Relaxed structures: R-3m CuRhO2(11-20) on Fd-3m C(111)

2 cells of CuRhO2(11-20) on 11 of C(111), with [2-201] along [2-31]; the film is strained by +3.2% and −3.5% in the plane and +0.8% along its normal. The learned potential PET-MAD placed the film on the substrate, for up to three pairs of terminations. DFT then relaxed up to 6 Å on each side of the interface, with the rest of the substrate held and the rest of the film rigid, and the same atoms of each slab alone.

The interface (154 C, 30 Cu, 11 H, 60 O and 30 Rh atoms), relaxed in r2SCAN+rVV10:
285
Lattice="-1.2582 6.5379 0 -8.8076 -2.1793 0 0 0 50.4" pbc="T T F"
H -7.548 -1.453 6.564
H -8.806 0.726 6.564
H -6.29 0.726 6.564
H -3.773 0.726 6.564
H -1.257 0.726 6.564
H -7.548 2.905 6.564
H -5.031 2.905 6.564
H -2.515 2.905 6.564
H -6.29 5.085 6.564
H -3.773 5.085 6.564
H -1.257 5.085 6.564
C -7.549 -1.453 7.664
C -8.807 0.726 7.664
C -6.291 0.726 7.664
C -3.774 0.726 7.664
C -1.258 0.726 7.664
C -7.549 2.905 7.664
C -5.032 2.905 7.664
C -2.516 2.905 7.664
C -6.291 5.085 7.664
C -3.774 5.085 7.664
C -1.258 5.085 7.664
C -8.807 -0.727 8.148
C -6.29 -0.727 8.148
C -3.774 -0.727 8.148
C -7.549 1.452 8.148
C -5.032 1.452 8.148
C -2.516 1.452 8.148
C -8.807 3.631 8.148
C -6.29 3.631 8.148
C -3.774 3.631 8.148
C -1.258 3.631 8.148
C -2.516 5.811 8.148
C -8.807 -0.727 9.69
C -6.291 -0.727 9.69
C -3.775 -0.727 9.69
C -7.549 1.452 9.69
C -5.033 1.452 9.69
C -2.516 1.452 9.69
C -8.807 3.632 9.69
C -6.291 3.632 9.69
C -3.775 3.632 9.69
C -1.258 3.632 9.69
C -2.516 5.811 9.69
C -7.549 -0.001 10.202
C -5.033 -0.001 10.202
C -2.516 -0.001 10.202
C 0 0 10.202
C -8.807 2.179 10.202
C -6.291 2.179 10.202
C -3.774 2.179 10.202
C -1.258 2.179 10.202
C -7.549 4.358 10.202
C -5.033 4.358 10.202
C -2.516 4.358 10.202
C -7.549 0 11.74
C -5.033 0 11.74
C -2.517 0 11.74
C 0 0 11.74
C -8.808 2.179 11.74
C -6.291 2.179 11.74
C -3.775 2.179 11.74
C -1.258 2.179 11.74
C -7.549 4.359 11.74
C -5.033 4.359 11.74
C -2.517 4.359 11.74
C -7.549 -1.453 12.254
C -8.808 0.726 12.254
C -6.291 0.726 12.254
C -3.775 0.726 12.254
C -1.258 0.726 12.254
C -7.549 2.906 12.254
C -5.033 2.906 12.254
C -2.517 2.906 12.254
C -6.291 5.085 12.254
C -3.775 5.085 12.254
C -1.258 5.085 12.254
C -7.549 -1.453 13.795
C -8.808 0.726 13.795
C -6.291 0.726 13.795
C -3.775 0.726 13.795
C -1.258 0.726 13.795
C -7.549 2.906 13.795
C -5.033 2.906 13.795
C -2.517 2.906 13.795
C -6.291 5.085 13.795
C -3.775 5.085 13.795
C -1.258 5.085 13.795
C -8.808 -0.726 14.308
C -6.291 -0.726 14.308
C -3.775 -0.726 14.308
C -7.549 1.453 14.308
C -5.033 1.453 14.308
C -2.517 1.453 14.308
C -8.808 3.632 14.308
C -6.291 3.632 14.308
C -3.775 3.632 14.308
C -1.258 3.632 14.308
C -2.517 5.812 14.308
C -8.808 -0.726 15.849
C -6.291 -0.726 15.849
C -3.775 -0.726 15.849
C -7.549 1.453 15.849
C -5.033 1.453 15.849
C -2.517 1.453 15.849
C -8.808 3.632 15.849
C -6.291 3.632 15.849
C -3.775 3.632 15.849
C -1.258 3.632 15.849
C -2.517 5.812 15.849
C -7.549 0 16.363
C -5.033 0 16.363
C -2.517 0 16.363
C 0 0 16.363
C -8.808 2.179 16.363
C -6.291 2.179 16.363
C -3.775 2.179 16.363
C -1.258 2.179 16.363
C -7.549 4.359 16.363
C -5.033 4.359 16.363
C -2.517 4.359 16.363
C -7.55 -0.001 17.92
C -5.029 0.004 17.907
C -2.519 0 17.929
C -0.002 -0.001 17.928
C -8.811 2.171 17.919
C -6.288 2.176 17.906
C -3.776 2.178 17.897
C -1.258 2.179 17.909
C -7.555 4.357 17.894
C -5.031 4.362 17.895
C -2.525 4.366 17.926
C -7.552 -1.453 18.415
C -8.804 0.713 18.437
C -6.287 0.726 18.41
C -3.773 0.732 18.427
C -1.262 0.726 18.435
C -7.555 2.898 18.384
C -5.02 2.91 18.394
C -2.526 2.913 18.39
C -6.29 5.084 18.375
C -3.792 5.093 18.45
C -1.254 5.086 18.405
C -2.522 2.91 19.897
C -6.303 5.087 19.875
C -7.543 -1.48 20.041
C -8.792 0.709 20.028
C -6.293 0.719 20.04
C -1.269 0.716 19.994
C -7.566 2.878 19.953
C -5.025 2.897 19.954
C -3.792 0.738 20.101
C -3.809 5.101 20.068
C -1.272 5.06 20.192
C -8.814 3.601 20.303
C -5.049 1.468 20.365
C -6.291 3.634 20.358
C -8.808 -0.764 20.525
C -6.258 -0.763 20.468
C -3.873 -0.725 20.524
C -7.538 1.45 20.469
C -2.501 1.508 20.479
C -1.269 3.548 20.496
C -3.757 3.638 20.496
C -2.548 5.817 20.529
O -6.247 3.67 21.732
O -3.509 3.626 21.934
O -8.988 -0.847 21.967
Rh -1.854 2.493 22.175
Rh -5.385 -1.056 22.288
Cu -6.463 2.003 22.364
Cu -2.519 5.926 22.532
O -6.329 0.449 23.126
Rh -4.502 3.179 23.704
O -8.087 4.325 23.672
Rh -7.944 -0.535 23.777
O -3.022 1.706 23.811
Cu -8.921 2.726 23.764
Cu -3.409 -0.031 23.947
O -9.39 0.989 23.882
O -5.507 4.913 23.917
Cu -2.482 5.643 25.099
O -0.535 0.793 25.164
Rh -1.832 2.389 25.282
O -3.15 3.946 25.255
Rh -6.87 4.514 25.333
O -5.589 2.899 25.378
O -6.892 -0.414 25.467
Cu -6.203 1.236 25.588
Cu -3.763 0.148 26.843
O -3.075 1.809 26.827
Rh -8.171 -0.971 26.863
Cu -8.745 2.308 26.908
O -0.619 2.832 26.882
Rh -4.355 3.423 26.855
O -8.133 3.99 26.866
O -5.655 4.997 26.891
O -6.928 -0.455 28.411
O -0.58 0.712 28.41
Cu -6.271 1.219 28.411
Rh -1.867 2.308 28.41
O -5.613 2.892 28.41
O -3.154 3.904 28.411
Rh -6.9 4.487 28.41
Cu -2.496 5.577 28.411
Rh -8.158 -0.961 29.958
Cu -3.754 0.129 29.959
O -3.096 1.802 29.958
Cu -8.787 2.308 29.959
O -0.637 2.814 29.959
Rh -4.383 3.397 29.958
O -8.129 3.981 29.958
O -5.67 4.993 29.959
O -6.928 -0.455 31.507
O -0.58 0.712 31.506
Cu -6.271 1.219 31.507
Rh -1.867 2.308 31.506
O -5.613 2.892 31.506
O -3.154 3.904 31.507
Rh -6.9 4.487 31.506
Cu -2.496 5.577 31.507
Rh -8.158 -0.961 33.054
Cu -3.754 0.129 33.055
O -3.096 1.802 33.054
Cu -8.787 2.308 33.055
O -0.637 2.814 33.055
Rh -4.383 3.397 33.054
O -8.129 3.981 33.054
O -5.67 4.993 33.055
O -6.928 -0.455 34.603
O -0.58 0.712 34.602
Cu -6.271 1.219 34.603
Rh -1.867 2.308 34.602
O -5.613 2.892 34.602
O -3.154 3.904 34.603
Rh -6.9 4.487 34.602
Cu -2.496 5.577 34.603
Rh -8.158 -0.961 36.15
Cu -3.754 0.129 36.151
O -3.096 1.802 36.15
Cu -8.787 2.308 36.151
O -0.637 2.814 36.151
Rh -4.383 3.397 36.15
O -8.129 3.981 36.15
O -5.67 4.993 36.151
O -6.928 -0.455 37.699
O -0.58 0.712 37.698
Cu -6.271 1.219 37.699
Rh -1.867 2.308 37.698
O -5.613 2.892 37.698
O -3.154 3.904 37.699
Rh -6.9 4.487 37.698
Cu -2.496 5.577 37.699
Rh -8.158 -0.96 39.253
Cu -3.757 0.131 39.256
O -3.091 1.803 39.253
Cu -8.79 2.31 39.256
O -0.643 2.815 39.252
Rh -4.383 3.399 39.253
O -8.124 3.983 39.253
O -5.676 4.994 39.252
O -6.922 -0.455 40.792
O -0.583 0.715 40.795
Cu -6.262 1.217 40.809
Rh -1.866 2.309 40.792
O -5.615 2.894 40.795
O -3.147 3.903 40.792
Rh -6.899 4.488 40.792
Cu -2.487 5.576 40.809
O -3.111 1.811 42.347
O -0.623 2.817 42.347
O -8.144 3.99 42.347
O -5.655 4.997 42.347
Rh -8.158 -0.955 42.387
Cu -3.759 0.137 42.391
Cu -8.792 2.316 42.391
Rh -4.384 3.403 42.387
Cu -6.273 1.226 43.618
Cu -2.498 5.585 43.618
O -6.86 -0.444 43.819
O -0.657 0.719 43.809
Rh -1.868 2.321 43.824
O -5.69 2.899 43.809
O -3.086 3.914 43.819
Rh -6.901 4.5 43.824

The slab of Fd-3m C(111) alone (154 C and 11 H atoms), relaxed in r2SCAN+rVV10:
165
Lattice="-1.2582 6.5379 0 -8.8076 -2.1793 0 0 0 28" pbc="T T F"
H -7.548 -1.453 7.019
H -8.806 0.726 7.019
H -6.29 0.726 7.019
H -3.773 0.726 7.019
H -1.257 0.726 7.019
H -7.548 2.905 7.019
H -5.031 2.905 7.019
H -2.515 2.905 7.019
H -6.29 5.085 7.019
H -3.773 5.085 7.019
H -1.257 5.085 7.019
C -7.549 -1.453 8.119
C -8.807 0.726 8.119
C -6.291 0.726 8.119
C -3.774 0.726 8.119
C -1.258 0.726 8.119
C -7.549 2.905 8.119
C -5.032 2.905 8.119
C -2.516 2.905 8.119
C -6.291 5.085 8.119
C -3.774 5.085 8.119
C -1.258 5.085 8.119
C -8.807 -0.727 8.603
C -6.29 -0.727 8.603
C -3.774 -0.727 8.603
C -7.549 1.452 8.603
C -5.032 1.452 8.603
C -2.516 1.452 8.603
C -8.807 3.631 8.603
C -6.29 3.631 8.603
C -3.774 3.631 8.603
C -1.258 3.631 8.603
C -2.516 5.811 8.603
C -8.807 -0.727 10.145
C -6.291 -0.727 10.145
C -3.775 -0.727 10.145
C -7.549 1.452 10.145
C -5.033 1.452 10.145
C -2.516 1.452 10.145
C -8.807 3.632 10.145
C -6.291 3.632 10.145
C -3.775 3.632 10.145
C -1.258 3.632 10.145
C -2.516 5.811 10.145
C -7.549 -0.001 10.657
C -5.033 -0.001 10.657
C -2.516 -0.001 10.657
C 0 0 10.657
C -8.807 2.179 10.657
C -6.291 2.179 10.657
C -3.774 2.179 10.657
C -1.258 2.179 10.657
C -7.549 4.358 10.657
C -5.033 4.358 10.657
C -2.516 4.358 10.657
C -7.549 0 12.195
C -5.033 0 12.195
C -2.517 0 12.195
C 0 0 12.195
C -8.808 2.179 12.195
C -6.291 2.179 12.195
C -3.775 2.179 12.195
C -1.258 2.179 12.195
C -7.549 4.359 12.195
C -5.033 4.359 12.195
C -2.517 4.359 12.195
C -7.549 -1.453 12.709
C -8.808 0.726 12.709
C -6.291 0.726 12.709
C -3.775 0.726 12.709
C -1.258 0.726 12.709
C -7.549 2.906 12.709
C -5.033 2.906 12.709
C -2.517 2.906 12.709
C -6.291 5.085 12.709
C -3.775 5.085 12.709
C -1.258 5.085 12.709
C -7.549 -1.453 14.25
C -8.808 0.726 14.25
C -6.291 0.726 14.25
C -3.775 0.726 14.25
C -1.258 0.726 14.25
C -7.549 2.906 14.25
C -5.033 2.906 14.25
C -2.517 2.906 14.25
C -6.291 5.085 14.25
C -3.775 5.085 14.25
C -1.258 5.085 14.25
C -8.808 -0.726 14.763
C -6.291 -0.726 14.763
C -3.775 -0.726 14.763
C -7.549 1.453 14.763
C -5.033 1.453 14.763
C -2.517 1.453 14.763
C -8.808 3.632 14.763
C -6.291 3.632 14.763
C -3.775 3.632 14.763
C -1.258 3.632 14.763
C -2.517 5.812 14.763
C -8.808 -0.726 16.305
C -6.291 -0.726 16.305
C -3.775 -0.726 16.305
C -7.549 1.453 16.305
C -5.033 1.453 16.305
C -2.517 1.453 16.305
C -8.808 3.632 16.305
C -6.291 3.632 16.305
C -3.775 3.632 16.305
C -1.258 3.632 16.305
C -2.517 5.812 16.305
C -7.549 0 16.818
C -5.033 0 16.818
C -2.517 0 16.818
C 0 0 16.818
C -8.808 2.179 16.818
C -6.291 2.179 16.818
C -3.775 2.179 16.818
C -1.258 2.179 16.818
C -7.549 4.359 16.818
C -5.033 4.359 16.818
C -2.517 4.359 16.818
C -7.548 -0.001 18.375
C -5.032 -0.001 18.376
C -2.515 -0.001 18.375
C -8.805 2.178 18.375
C -6.288 2.178 18.375
C -3.774 2.178 18.375
C -1.257 2.18 18.374
C -10.064 4.358 18.375
C -7.547 4.357 18.376
C -5.032 4.357 18.375
C -2.515 4.359 18.374
C -7.548 -1.454 18.857
C -8.806 0.726 18.858
C -6.29 0.726 18.859
C -3.773 0.726 18.858
C -1.256 0.727 18.857
C -7.546 2.904 18.858
C -5.031 2.905 18.859
C -2.516 2.906 18.857
C -6.289 5.085 18.859
C -3.774 5.084 18.857
C -1.256 5.084 18.857
C -7.546 -1.455 20.546
C -8.805 0.725 20.546
C -6.288 0.725 20.545
C -3.771 0.724 20.546
C -1.255 0.727 20.545
C -7.547 2.904 20.546
C -5.03 2.904 20.547
C -2.514 2.905 20.545
C -6.289 5.082 20.545
C -3.772 5.084 20.546
C -1.256 5.084 20.546
C -8.803 -0.728 20.812
C -6.288 -0.728 20.812
C -3.773 -0.729 20.812
C -7.546 1.452 20.812
C -5.029 1.451 20.812
C -2.514 1.452 20.812
C -8.805 3.631 20.812
C -6.288 3.63 20.812
C -3.772 3.631 20.812
C -1.255 3.631 20.812
C -2.514 5.811 20.812

The strained slab of R-3m CuRhO2(11-20) alone (30 Cu, 60 O and 30 Rh atoms), relaxed in r2SCAN+rVV10:
120
Lattice="-1.2582 6.5379 0 -8.8076 -2.1793 0 0 0 34.56" pbc="T T F"
O -6.849 -0.37 6.528
O -0.64 0.801 6.521
Rh -1.85 2.401 6.528
O -5.673 2.981 6.52
O -3.075 3.988 6.528
Rh -6.883 4.581 6.528
Cu -6.278 1.312 6.709
Cu -2.503 5.669 6.711
Rh -8.146 -0.886 7.954
Cu -3.697 0.191 7.969
O -3.101 1.89 7.999
Cu -8.735 2.373 7.964
O -0.592 2.88 8.005
Rh -4.372 3.472 7.954
O -8.135 4.07 7.999
O -5.625 5.058 8.006
O -6.91 -0.38 9.546
O -0.578 0.786 9.546
Cu -6.271 1.297 9.536
O -5.61 2.965 9.546
O -3.136 3.979 9.546
Cu -2.499 5.657 9.534
Rh -1.851 2.385 9.55
Rh -6.885 4.564 9.551
Rh -8.146 -0.891 11.081
Cu -3.734 0.197 11.076
O -3.083 1.873 11.082
Cu -8.767 2.377 11.08
O -0.622 2.886 11.088
Rh -4.371 3.468 11.081
O -8.116 4.053 11.083
O -5.655 5.065 11.087
O -6.916 -0.386 12.637
O -0.567 0.781 12.636
Cu -6.258 1.288 12.638
Rh -1.855 2.377 12.636
O -5.6 2.961 12.636
O -3.141 3.973 12.637
Rh -6.887 4.556 12.636
Cu -2.484 5.646 12.638
Rh -8.146 -0.892 14.184
Cu -3.742 0.198 14.186
O -3.084 1.871 14.184
Cu -8.775 2.377 14.186
O -0.625 2.883 14.185
Rh -4.371 3.466 14.184
O -8.117 4.05 14.184
O -5.658 5.062 14.185
O -6.916 -0.386 15.733
O -0.567 0.781 15.732
Cu -6.258 1.288 15.734
Rh -1.855 2.377 15.733
O -5.6 2.961 15.732
O -3.141 3.973 15.733
Rh -6.887 4.556 15.733
Cu -2.484 5.646 15.734
Rh -8.146 -0.892 17.281
Cu -3.742 0.198 17.282
O -3.084 1.871 17.28
Cu -8.775 2.377 17.282
O -0.625 2.883 17.281
Rh -4.371 3.466 17.281
O -8.117 4.05 17.28
O -5.658 5.062 17.281
O -6.916 -0.386 18.829
O -0.567 0.781 18.828
Cu -6.258 1.288 18.83
Rh -1.855 2.377 18.829
O -5.6 2.961 18.828
O -3.141 3.973 18.829
Rh -6.887 4.556 18.829
Cu -2.484 5.646 18.83
Rh -8.146 -0.892 20.377
Cu -3.742 0.198 20.378
O -3.084 1.871 20.376
Cu -8.775 2.377 20.378
O -0.625 2.883 20.377
Rh -4.371 3.466 20.377
O -8.117 4.05 20.376
O -5.658 5.062 20.377
O -6.916 -0.386 21.925
O -0.567 0.781 21.924
Cu -6.258 1.288 21.926
Rh -1.855 2.377 21.925
O -5.6 2.961 21.924
O -3.141 3.973 21.925
Rh -6.887 4.556 21.925
Cu -2.484 5.646 21.926
Rh -8.145 -0.891 23.48
Cu -3.744 0.2 23.482
O -3.079 1.873 23.479
Cu -8.777 2.379 23.482
O -0.63 2.884 23.479
Rh -4.37 3.468 23.48
O -8.112 4.052 23.479
O -5.663 5.063 23.479
O -6.909 -0.386 25.019
O -0.57 0.783 25.021
Cu -6.249 1.286 25.035
Rh -1.854 2.378 25.019
O -5.603 2.963 25.021
O -3.135 3.972 25.019
Rh -6.887 4.557 25.019
Cu -2.475 5.645 25.035
Rh -8.146 -0.886 26.613
Cu -3.747 0.206 26.618
O -3.099 1.88 26.574
Cu -8.779 2.385 26.618
O -0.61 2.886 26.573
Rh -4.371 3.472 26.613
O -8.132 4.059 26.574
O -5.643 5.066 26.573
Cu -6.261 1.295 27.845
Cu -2.486 5.654 27.845
O -6.848 -0.376 28.046
O -0.644 0.788 28.035
Rh -1.855 2.39 28.05
O -5.677 2.968 28.035
O -3.073 3.983 28.046
Rh -6.888 4.569 28.05
